Relaxed structures from a DFT study of Os on Cu's site at the 1/2⟨110⟩ edge dislocation in Cu (Fm-3m)

They can include metastable forms and reference structures, such as a clean host or a free molecule. Learned potentials proposed many of the starting structures, and made any amorphous part.

The defect in the dipole's cell (Cu743Os), relaxed in PBEsol with the first 500 atoms held:
744
Lattice="39.2928 0 0 0.0652 24.6673 2.1821 0 0 8.7284" pbc="T T T"
Cu 5.089 1.185 0.643
Cu 7.713 1.241 0.63
Cu 12.999 1.242 0.629
Cu 15.63 1.194 0.639
Cu 10.354 1.254 0.627
Cu 18.799 7.198 0.646
Cu 26.096 0.787 0.714
Cu 28.706 0.751 0.716
Cu 31.32 0.75 0.717
Cu 33.928 0.782 0.716
Cu 23.487 0.863 0.704
Cu 36.534 0.855 0.705
Cu 20.872 0.974 0.684
Cu 39.145 0.963 0.687
Cu 2.47 1.083 0.664
Cu 18.251 1.096 0.66
Cu 4.413 7.314 0.707
Cu 16.393 7.328 0.745
Cu 6.801 7.376 0.841
Cu 14.007 7.36 0.882
Cu 9.194 7.347 0.952
Cu 11.606 7.337 0.968
Cu 11.69 3.262 1.247
Cu 1.09 3.043 1.344
Cu 19.637 3.057 1.338
Cu 3.714 3.163 1.313
Cu 6.355 3.248 1.277
Cu 14.358 3.248 1.267
Cu 17.007 3.177 1.303
Cu 9.016 3.266 1.251
Cu 35.009 8.998 1.342
Cu 27.433 2.8 1.384
Cu 30.016 2.782 1.385
Cu 32.599 2.797 1.386
Cu 35.184 2.846 1.381
Cu 22.25 2.94 1.364
Cu 24.846 2.852 1.379
Cu 37.776 2.931 1.367
Cu 37.483 9.075 1.36
Cu 0.648 9.191 1.385
Cu 3.089 9.328 1.43
Cu 37.361 15.303 1.44
Cu 5.526 9.432 1.498
Cu 15.269 9.433 1.52
Cu 0.508 15.44 1.487
Cu 2.964 15.559 1.514
Cu 5.437 15.64 1.531
Cu 7.921 15.679 1.546
Cu 12.893 15.679 1.548
Cu 10.399 9.442 1.607
Cu 12.832 9.444 1.587
Cu 7.966 9.455 1.571
Cu 10.407 15.689 1.554
Cu 10.356 5.27 1.825
Cu 13.034 5.269 1.841
Cu 4.961 5.233 1.935
Cu 15.742 5.24 1.909
Cu 7.671 5.276 1.856
Cu 21.044 5.02 2.031
Cu 38.989 5.01 2.039
Cu 2.3 5.124 2.001
Cu 18.425 5.138 1.986
Cu 28.745 4.833 2.072
Cu 31.298 4.831 2.073
Cu 23.625 4.925 2.056
Cu 26.189 4.862 2.068
Cu 33.853 4.858 2.071
Cu 36.414 4.918 2.061
Cu 36.209 11.102 2.103
Cu 38.665 11.208 2.132
Cu 1.818 11.341 2.164
Cu 4.266 11.46 2.203
Cu 6.72 11.522 2.248
Cu 36.041 17.319 2.158
Cu 38.456 17.451 2.243
Cu 32.718 23.4 2.246
Cu 35.344 23.451 2.234
Cu 37.963 23.549 2.213
Cu 1.288 23.669 2.191
Cu 19.561 23.681 2.189
Cu 3.9 23.779 2.171
Cu 16.947 23.789 2.17
Cu 6.506 23.856 2.16
Cu 9.114 23.892 2.158
Cu 11.727 23.894 2.159
Cu 14.338 23.862 2.16
Cu 9.175 11.532 2.286
Cu 11.625 11.528 2.291
Cu 14.078 11.518 2.26
Cu 1.626 17.575 2.27
Cu 4.123 17.67 2.273
Cu 6.636 17.729 2.274
Cu 14.188 17.732 2.275
Cu 9.154 17.755 2.276
Cu 11.671 17.755 2.277
Cu 3.779 1.138 2.835
Cu 6.399 1.22 2.817
Cu 14.316 1.224 2.814
Cu 16.941 1.15 2.831
Cu 9.031 1.251 2.81
Cu 11.678 1.251 2.809
Cu 32.547 6.896 2.782
Cu 35.064 6.934 2.784
Cu 37.572 7.008 2.784
Cu 0.765 7.115 2.794
Cu 3.209 7.248 2.841
Cu 30.013 0.746 2.898
Cu 24.791 0.82 2.893
Cu 27.4 0.765 2.898
Cu 32.625 0.761 2.899
Cu 35.231 0.814 2.894
Cu 22.18 0.915 2.877
Cu 37.838 0.906 2.879
Cu 1.16 1.023 2.858
Cu 19.562 1.036 2.854
Cu 17.591 7.269 2.869
Cu 37.408 13.226 2.871
Cu 0.561 13.357 2.907
Cu 3.01 13.484 2.937
Cu 5.608 7.36 2.953
Cu 15.2 7.36 2.996
Cu 5.47 13.57 2.965
Cu 7.936 13.607 2.993
Cu 10.403 13.612 3.007
Cu 12.869 13.604 2.997
Cu 0.148 19.567 3.039
Cu 2.738 19.674 3.008
Cu 5.306 19.753 2.991
Cu 7.864 19.8 2.985
Cu 10.417 19.815 2.985
Cu 12.971 19.803 2.987
Cu 15.529 19.76 2.993
Cu 12.81 7.347 3.118
Cu 7.995 7.365 3.088
Cu 36.807 19.45 3.092
Cu 10.399 7.336 3.155
Cu 7.683 3.263 3.444
Cu 10.353 3.264 3.428
Cu 13.026 3.259 3.437
Cu 20.946 2.996 3.534
Cu 39.077 2.984 3.539
Cu 2.4 3.104 3.512
Cu 18.324 3.12 3.504
Cu 5.032 3.214 3.477
Cu 15.685 3.222 3.467
Cu 33.767 8.975 3.517
Cu 36.248 9.031 3.533
Cu 26.14 2.821 3.565
Cu 28.725 2.787 3.567
Cu 31.308 2.786 3.568
Cu 33.891 2.817 3.567
Cu 23.549 2.892 3.555
Cu 36.479 2.884 3.558
Cu 38.715 9.129 3.553
Cu 1.87 9.259 3.587
Cu 4.307 9.389 3.643
Cu 36.143 15.245 3.589
Cu 38.58 15.371 3.648
Cu 14.05 9.445 3.74
Cu 16.489 9.4 3.664
Cu 6.747 9.452 3.719
Cu 1.733 15.503 3.684
Cu 4.199 15.605 3.705
Cu 6.678 15.664 3.721
Cu 9.164 15.687 3.733
Cu 11.65 15.686 3.735
Cu 14.135 15.665 3.723
Cu 38.032 21.527 3.731
Cu 1.356 21.648 3.703
Cu 3.956 21.751 3.683
Cu 6.545 21.821 3.673
Cu 14.296 21.827 3.674
Cu 16.885 21.76 3.683
Cu 9.128 21.856 3.671
Cu 11.711 21.858 3.672
Cu 9.183 9.448 3.778
Cu 11.615 9.441 3.786
Cu 35.399 21.422 3.766
Cu 9.018 5.274 4.016
Cu 11.693 5.269 4.009
Cu 17.093 5.196 4.133
Cu 6.315 5.265 4.074
Cu 14.385 5.262 4.051
Cu 24.909 4.889 4.246
Cu 35.132 4.884 4.25
Cu 22.338 4.968 4.228
Cu 37.699 4.961 4.234
Cu 0.993 5.065 4.204
Cu 19.741 5.077 4.194
Cu 3.622 5.183 4.154
Cu 27.468 4.844 4.253
Cu 30.021 4.828 4.255
Cu 32.575 4.841 4.255
Cu 34.978 11.068 4.271
Cu 37.438 11.149 4.3
Cu 0.595 11.273 4.329
Cu 5.203 23.822 4.347
Cu 15.642 23.831 4.346
Cu 7.809 23.879 4.34
Cu 10.42 23.897 4.341
Cu 13.033 23.882 4.341
Cu 3.041 11.406 4.365
Cu 5.492 11.499 4.407
Cu 15.305 11.501 4.418
Cu 37.243 17.382 4.391
Cu 0.389 17.517 4.444
Cu 31.399 23.391 4.43
Cu 34.033 23.419 4.424
Cu 36.653 23.495 4.406
Cu 39.272 23.609 4.384
Cu 2.595 23.727 4.363
Cu 18.253 23.739 4.361
Cu 7.948 11.531 4.452
Cu 10.4 11.53 4.475
Cu 12.851 11.526 4.461
Cu 2.872 17.626 4.455
Cu 5.379 17.704 4.455
Cu 7.895 17.745 4.457
Cu 12.93 17.747 4.459
Cu 10.413 17.758 4.459
Cu 20.872 0.974 5.048
Cu 2.47 1.083 5.029
Cu 18.251 1.096 5.024
Cu 5.089 1.185 5.007
Cu 7.713 1.241 4.994
Cu 12.999 1.242 4.993
Cu 15.63 1.194 5.003
Cu 10.354 1.254 4.991
Cu 31.288 6.888 4.963
Cu 33.806 6.911 4.966
Cu 36.32 6.966 4.966
Cu 38.819 7.058 4.969
Cu 1.993 7.179 4.992
Cu 18.799 7.198 5.011
Cu 36.183 13.174 5.033
Cu 26.096 0.787 5.079
Cu 28.706 0.751 5.08
Cu 31.32 0.75 5.081
Cu 33.928 0.782 5.08
Cu 23.487 0.863 5.068
Cu 36.534 0.855 5.07
Cu 39.145 0.963 5.051
Cu 4.413 7.314 5.071
Cu 16.393 7.328 5.109
Cu 38.631 13.289 5.072
Cu 1.784 13.423 5.105
Cu 4.239 13.533 5.133
Cu 6.801 7.376 5.206
Cu 14.007 7.36 5.246
Cu 6.703 13.594 5.162
Cu 9.17 13.612 5.185
Cu 11.636 13.61 5.187
Cu 14.101 13.593 5.167
Cu 38.132 19.508 5.243
Cu 1.447 19.623 5.204
Cu 4.023 19.717 5.18
Cu 6.586 19.781 5.169
Cu 9.141 19.811 5.166
Cu 11.694 19.812 5.167
Cu 14.249 19.785 5.171
Cu 9.194 7.347 5.316
Cu 11.606 7.337 5.332
Cu 35.464 19.403 5.313
Cu 6.355 3.248 5.641
Cu 14.358 3.248 5.632
Cu 9.016 3.266 5.615
Cu 11.69 3.262 5.612
Cu 27.433 2.8 5.749
Cu 35.184 2.846 5.746
Cu 22.25 2.94 5.728
Cu 24.846 2.852 5.743
Cu 37.776 2.931 5.731
Cu 1.09 3.043 5.708
Cu 19.637 3.057 5.702
Cu 3.714 3.163 5.677
Cu 17.007 3.177 5.668
Cu 35.009 8.998 5.707
Cu 37.483 9.075 5.724
Cu 30.016 2.782 5.75
Cu 32.599 2.797 5.75
Cu 0.648 9.191 5.75
Cu 3.089 9.328 5.794
Cu 37.361 15.303 5.804
Cu 5.526 9.432 5.862
Cu 15.269 9.433 5.884
Cu 7.966 9.455 5.936
Cu 0.508 15.44 5.851
Cu 2.964 15.559 5.878
Cu 5.437 15.64 5.896
Cu 7.921 15.679 5.91
Cu 10.407 15.689 5.918
Cu 12.893 15.679 5.912
Cu 36.717 21.469 5.93
Cu 39.343 21.589 5.898
Cu 2.658 21.703 5.874
Cu 5.251 21.791 5.859
Cu 7.837 21.843 5.854
Cu 13.003 21.847 5.855
Cu 15.589 21.798 5.86
Cu 10.42 21.861 5.854
Cu 10.399 9.442 5.971
Cu 12.832 9.444 5.951
Cu 34.075 21.391 5.966
Cu 7.671 5.276 6.22
Cu 10.356 5.27 6.189
Cu 13.034 5.268 6.205
Cu 18.425 5.138 6.35
Cu 4.961 5.233 6.299
Cu 15.742 5.24 6.273
Cu 28.745 4.833 6.436
Cu 31.298 4.831 6.437
Cu 23.625 4.925 6.421
Cu 26.189 4.862 6.432
Cu 33.853 4.858 6.435
Cu 36.414 4.918 6.425
Cu 21.044 5.02 6.395
Cu 38.989 5.01 6.403
Cu 2.3 5.124 6.365
Cu 36.209 11.102 6.468
Cu 38.665 11.208 6.496
Cu 1.818 11.341 6.528
Cu 36.041 17.319 6.522
Cu 3.9 23.779 6.536
Cu 16.947 23.789 6.534
Cu 6.506 23.856 6.524
Cu 9.114 23.892 6.523
Cu 11.727 23.894 6.523
Cu 14.338 23.862 6.525
Cu 4.266 11.46 6.567
Cu 6.72 11.522 6.612
Cu 9.175 11.532 6.65
Cu 14.078 11.518 6.624
Cu 38.456 17.451 6.607
Cu 1.626 17.575 6.634
Cu 4.123 17.67 6.637
Cu 6.636 17.729 6.638
Cu 14.188 17.732 6.639
Cu 9.154 17.755 6.641
Cu 11.671 17.755 6.642
Cu 32.718 23.4 6.61
Cu 35.344 23.451 6.598
Cu 37.963 23.549 6.577
Cu 1.288 23.669 6.555
Cu 19.561 23.681 6.553
Cu 11.625 11.528 6.655
Cu 32.547 6.896 7.146
Cu 35.064 6.934 7.148
Cu 37.572 7.008 7.148
Cu 22.18 0.915 7.241
Cu 37.838 0.906 7.243
Cu 1.16 1.023 7.222
Cu 19.562 1.036 7.218
Cu 3.779 1.138 7.199
Cu 6.399 1.22 7.181
Cu 14.316 1.224 7.178
Cu 16.941 1.15 7.195
Cu 9.031 1.251 7.173
Cu 11.678 1.251 7.173
Cu 0.765 7.115 7.157
Cu 3.209 7.248 7.204
Cu 17.591 7.269 7.233
Cu 37.408 13.226 7.235
Cu 30.013 0.746 7.262
Cu 24.791 0.82 7.256
Cu 27.4 0.765 7.262
Cu 32.625 0.761 7.263
Cu 35.231 0.814 7.258
Cu 5.608 7.36 7.316
Cu 0.561 13.357 7.271
Cu 3.01 13.484 7.302
Cu 5.47 13.57 7.33
Cu 7.864 19.8 7.349
Cu 10.417 19.815 7.349
Cu 15.2 7.36 7.36
Cu 7.936 13.607 7.357
Cu 10.403 13.612 7.371
Cu 12.869 13.604 7.362
Cu 0.148 19.567 7.403
Cu 2.738 19.674 7.372
Cu 5.306 19.753 7.355
Cu 12.971 19.803 7.351
Cu 15.529 19.76 7.357
Cu 10.399 7.336 7.519
Cu 12.809 7.347 7.482
Cu 7.995 7.365 7.452
Cu 36.807 19.45 7.456
Cu 5.032 3.214 7.841
Cu 15.685 3.222 7.83
Cu 7.683 3.263 7.808
Cu 10.353 3.264 7.792
Cu 13.026 3.259 7.801
Cu 26.14 2.821 7.929
Cu 28.725 2.787 7.931
Cu 31.308 2.786 7.932
Cu 33.891 2.817 7.931
Cu 23.549 2.892 7.919
Cu 36.479 2.884 7.921
Cu 20.946 2.996 7.898
Cu 39.077 2.984 7.902
Cu 2.4 3.104 7.875
Cu 18.324 3.12 7.868
Cu 33.767 8.975 7.881
Cu 36.248 9.031 7.896
Cu 38.715 9.129 7.917
Cu 1.87 9.259 7.951
Cu 4.307 9.389 8.007
Cu 16.489 9.4 8.028
Cu 36.143 15.245 7.954
Cu 38.58 15.371 8.013
Cu 1.733 15.503 8.049
Cu 3.956 21.751 8.048
Cu 6.545 21.821 8.037
Cu 14.296 21.827 8.038
Cu 16.885 21.76 8.048
Cu 9.128 21.856 8.036
Cu 11.711 21.858 8.036
Cu 9.183 9.448 8.142
Cu 14.05 9.445 8.104
Cu 6.747 9.452 8.083
Cu 4.199 15.605 8.07
Cu 6.678 15.664 8.086
Cu 9.164 15.687 8.098
Cu 11.65 15.686 8.099
Cu 14.135 15.665 8.088
Cu 35.399 21.422 8.13
Cu 38.032 21.527 8.095
Cu 1.356 21.648 8.067
Cu 11.615 9.441 8.15
Cu 6.315 5.265 8.438
Cu 9.018 5.274 8.38
Cu 11.693 5.269 8.373
Cu 14.385 5.262 8.414
Cu 3.622 5.183 8.518
Cu 17.093 5.196 8.497
Cu 27.468 4.844 8.616
Cu 30.021 4.828 8.618
Cu 32.575 4.841 8.619
Cu 24.909 4.889 8.609
Cu 35.132 4.884 8.613
Cu 22.338 4.968 8.592
Cu 37.699 4.961 8.597
Cu 0.993 5.065 8.568
Cu 19.741 5.077 8.558
Cu 34.978 11.068 8.635
Cu 37.438 11.149 8.663
Cu 0.595 11.273 8.693
Cu 3.041 11.406 8.729
Cu 39.272 23.609 8.749
Cu 2.595 23.727 8.727
Cu 18.253 23.739 8.725
Cu 5.203 23.822 8.711
Cu 15.642 23.831 8.711
Cu 7.809 23.879 8.705
Cu 10.42 23.897 8.706
Cu 13.033 23.882 8.706
Cu 5.492 11.499 8.771
Cu 7.948 11.531 8.816
Cu 10.4 11.53 8.839
Cu 12.851 11.526 8.825
Cu 15.305 11.501 8.782
Cu 37.243 17.382 8.756
Cu 0.389 17.517 8.809
Cu 2.872 17.626 8.82
Cu 5.379 17.704 8.82
Cu 7.895 17.745 8.822
Cu 12.93 17.747 8.823
Cu 10.413 17.758 8.824
Cu 31.399 23.391 8.795
Cu 34.033 23.419 8.789
Cu 36.653 23.495 8.771
Cu 31.288 6.888 9.327
Cu 33.806 6.911 9.329
Cu 36.32 6.966 9.33
Cu 38.819 7.058 9.332
Cu 1.993 7.179 9.356
Cu 36.183 13.174 9.398
Cu 38.631 13.289 9.437
Cu 1.784 13.423 9.47
Cu 4.239 13.533 9.498
Cu 6.703 13.594 9.527
Cu 9.17 13.612 9.549
Cu 14.101 13.593 9.532
Cu 4.023 19.717 9.545
Cu 6.586 19.781 9.534
Cu 9.141 19.811 9.531
Cu 11.694 19.812 9.532
Cu 14.249 19.785 9.536
Cu 11.636 13.61 9.552
Cu 38.132 19.508 9.608
Cu 1.447 19.623 9.568
Cu 35.464 19.403 9.677
Cu 2.658 21.703 10.239
Cu 5.251 21.791 10.224
Cu 7.837 21.843 10.218
Cu 13.003 21.847 10.22
Cu 15.589 21.798 10.224
Cu 10.42 21.861 10.219
Cu 34.075 21.391 10.331
Cu 36.717 21.469 10.295
Cu 39.343 21.589 10.263
Cu 25.07 8.998 1.347
Cu 27.553 8.963 1.329
Cu 30.038 8.954 1.322
Cu 32.525 8.961 1.328
Cu 22.599 9.08 1.366
Cu 20.146 9.206 1.396
Cu 17.708 9.345 1.447
Os 25.177 15.22 1.362
Cu 34.929 15.207 1.37
Cu 22.692 15.313 1.434
Cu 20.275 15.451 1.48
Cu 15.369 15.644 1.532
Cu 17.833 15.569 1.511
Cu 28.857 17.311 1.913
Cu 31.264 17.301 1.919
Cu 26.461 17.31 2.009
Cu 33.657 17.27 2.021
Cu 26.347 11.044 2.079
Cu 28.812 11.034 2.053
Cu 31.279 11.031 2.054
Cu 33.745 11.046 2.074
Cu 23.881 11.101 2.109
Cu 21.428 11.219 2.135
Cu 24.048 17.357 2.147
Cu 18.981 11.356 2.17
Cu 16.532 11.467 2.211
Cu 21.64 17.464 2.234
Cu 27.433 23.408 2.246
Cu 30.08 23.394 2.25
Cu 24.802 23.46 2.235
Cu 22.181 23.56 2.212
Cu 19.187 17.587 2.268
Cu 16.697 17.678 2.273
Cu 24.998 6.937 2.785
Cu 27.512 6.898 2.782
Cu 30.03 6.885 2.78
Cu 22.494 7.016 2.788
Cu 20.019 7.129 2.805
Cu 25.143 13.128 2.841
Cu 27.603 13.116 2.787
Cu 30.052 13.115 2.764
Cu 32.503 13.112 2.783
Cu 34.957 13.138 2.828
Cu 22.686 13.233 2.873
Cu 20.241 13.37 2.904
Cu 17.792 13.493 2.936
Cu 15.333 13.572 2.969
Cu 20.69 19.581 3.044
Cu 18.099 19.685 3.011
Cu 23.327 19.475 3.105
Cu 26.045 19.4 3.188
Cu 28.731 19.376 3.227
Cu 31.408 19.372 3.226
Cu 34.108 19.376 3.174
Cu 23.833 9.036 3.539
Cu 26.31 8.978 3.52
Cu 28.795 8.957 3.506
Cu 31.281 8.956 3.506
Cu 26.419 15.202 3.539
Cu 28.848 15.205 3.459
Cu 31.274 15.198 3.461
Cu 33.706 15.191 3.513
Cu 21.37 9.141 3.561
Cu 18.926 9.277 3.601
Cu 23.946 15.259 3.597
Cu 21.508 15.383 3.64
Cu 19.069 15.514 3.682
Cu 16.609 15.612 3.704
Cu 22.102 21.546 3.736
Cu 19.487 21.66 3.704
Cu 24.745 21.434 3.771
Cu 27.407 21.396 3.803
Cu 30.074 21.38 3.811
Cu 32.746 21.38 3.799
Cu 27.651 17.299 4.134
Cu 30.059 17.311 4.088
Cu 32.464 17.285 4.141
Cu 27.578 11.041 4.245
Cu 30.045 11.032 4.232
Cu 32.512 11.035 4.244
Cu 25.113 11.07 4.279
Cu 22.655 11.16 4.303
Cu 20.205 11.288 4.333
Cu 25.255 17.297 4.258
Cu 34.849 17.279 4.274
Cu 17.757 11.418 4.371
Cu 22.854 17.397 4.378
Cu 20.421 17.528 4.439
Cu 26.115 23.43 4.422
Cu 28.755 23.397 4.432
Cu 23.492 23.506 4.407
Cu 20.868 23.623 4.385
Cu 17.944 17.638 4.454
Cu 15.443 17.71 4.457
Cu 26.255 6.914 4.965
Cu 28.771 6.89 4.963
Cu 23.744 6.972 4.968
Cu 21.252 7.069 4.975
Cu 26.373 13.125 4.995
Cu 28.826 13.116 4.951
Cu 31.277 13.111 4.951
Cu 33.73 13.119 4.986
Cu 23.913 13.182 5.038
Cu 21.463 13.299 5.068
Cu 19.016 13.434 5.102
Cu 16.563 13.539 5.135
Cu 19.39 19.636 5.209
Cu 16.811 19.728 5.182
Cu 24.681 19.414 5.322
Cu 22.002 19.522 5.253
Cu 27.393 19.38 5.394
Cu 30.073 19.376 5.415
Cu 32.754 19.368 5.389
Cu 30.058 15.203 5.633
Cu 25.071 9.001 5.713
Cu 27.552 8.968 5.693
Cu 30.038 8.955 5.685
Cu 32.525 8.961 5.692
Cu 22.6 9.086 5.73
Cu 25.18 15.217 5.727
Cu 27.63 15.199 5.668
Cu 32.489 15.19 5.662
Cu 34.925 15.207 5.734
Cu 20.146 9.207 5.76
Cu 17.707 9.344 5.811
Cu 22.729 15.312 5.787
Cu 20.294 15.449 5.844
Cu 15.373 15.644 5.897
Cu 17.842 15.568 5.874
Cu 23.424 21.479 5.933
Cu 20.794 21.599 5.901
Cu 18.183 21.715 5.875
Cu 26.071 21.407 5.965
Cu 28.738 21.382 5.991
Cu 31.413 21.379 5.991
Cu 28.849 17.306 6.279
Cu 31.262 17.301 6.283
Cu 28.814 11.032 6.418
Cu 31.28 11.03 6.416
Cu 33.746 11.046 6.439
Cu 26.347 11.052 6.444
Cu 26.449 17.288 6.365
Cu 33.656 17.27 6.385
Cu 23.882 11.109 6.474
Cu 21.425 11.217 6.5
Cu 18.979 11.354 6.532
Cu 24.058 17.328 6.496
Cu 16.532 11.467 6.576
Cu 21.647 17.459 6.597
Cu 19.19 17.586 6.631
Cu 16.697 17.678 6.638
Cu 27.432 23.407 6.61
Cu 30.076 23.39 6.613
Cu 24.802 23.459 6.6
Cu 22.181 23.56 6.577
Cu 24.998 6.936 7.149
Cu 27.512 6.898 7.145
Cu 30.031 6.884 7.143
Cu 27.605 13.114 7.147
Cu 30.055 13.112 7.127
Cu 32.505 13.111 7.147
Cu 22.495 7.015 7.15
Cu 20.018 7.128 7.168
Cu 25.143 13.142 7.19
Cu 34.958 13.138 7.192
Cu 22.681 13.229 7.23
Cu 20.236 13.366 7.266
Cu 17.789 13.492 7.301
Cu 15.332 13.572 7.333
Cu 20.694 19.576 7.41
Cu 18.098 19.685 7.376
Cu 26.039 19.396 7.539
Cu 34.108 19.376 7.537
Cu 23.34 19.458 7.466
Cu 28.734 19.376 7.591
Cu 31.411 19.372 7.591
Cu 28.849 15.201 7.823
Cu 31.275 15.197 7.82
Cu 23.832 9.034 7.901
Cu 26.311 8.976 7.883
Cu 28.797 8.952 7.869
Cu 31.282 8.955 7.869
Cu 21.367 9.135 7.924
Cu 26.412 15.202 7.856
Cu 33.706 15.19 7.877
Cu 23.939 15.251 7.915
Cu 18.925 9.277 7.964
Cu 21.507 15.377 8.002
Cu 19.068 15.513 8.041
Cu 16.61 15.611 8.068
Cu 24.745 21.433 8.133
Cu 22.108 21.537 8.098
Cu 19.488 21.658 8.068
Cu 27.404 21.391 8.165
Cu 30.075 21.381 8.175
Cu 32.747 21.38 8.163
Cu 30.058 17.308 8.449
Cu 27.652 17.302 8.49
Cu 32.463 17.283 8.507
Cu 27.583 11.031 8.608
Cu 30.048 11.029 8.596
Cu 32.512 11.035 8.608
Cu 25.114 11.063 8.637
Cu 25.256 17.312 8.607
Cu 34.849 17.278 8.638
Cu 22.649 11.148 8.666
Cu 20.202 11.284 8.697
Cu 17.757 11.418 8.736
Cu 22.855 17.386 8.738
Cu 20.87 23.62 8.747
Cu 20.424 17.524 8.803
Cu 17.947 17.636 8.818
Cu 15.443 17.71 8.821
Cu 26.115 23.427 8.787
Cu 28.754 23.396 8.795
Cu 23.491 23.504 8.771
Cu 26.255 6.912 9.329
Cu 28.771 6.888 9.327
Cu 23.744 6.971 9.331
Cu 21.252 7.066 9.339
Cu 26.384 13.103 9.344
Cu 28.833 13.111 9.315
Cu 31.28 13.111 9.315
Cu 33.731 13.118 9.351
Cu 23.901 13.156 9.388
Cu 21.456 13.294 9.432
Cu 19.015 13.434 9.466
Cu 16.562 13.539 9.499
Cu 16.812 19.727 9.547
Cu 22.009 19.517 9.616
Cu 19.391 19.635 9.57
Cu 24.688 19.425 9.689
Cu 27.401 19.39 9.758
Cu 30.071 19.376 9.777
Cu 32.753 19.368 9.754
Cu 27.661 15.201 10.023
Cu 30.075 15.202 9.998
Cu 32.496 15.19 10.027
Cu 18.184 21.714 10.238
Cu 26.073 21.407 10.334
Cu 23.424 21.481 10.298
Cu 20.795 21.599 10.263
Cu 28.744 21.391 10.356
Cu 31.411 21.378 10.354
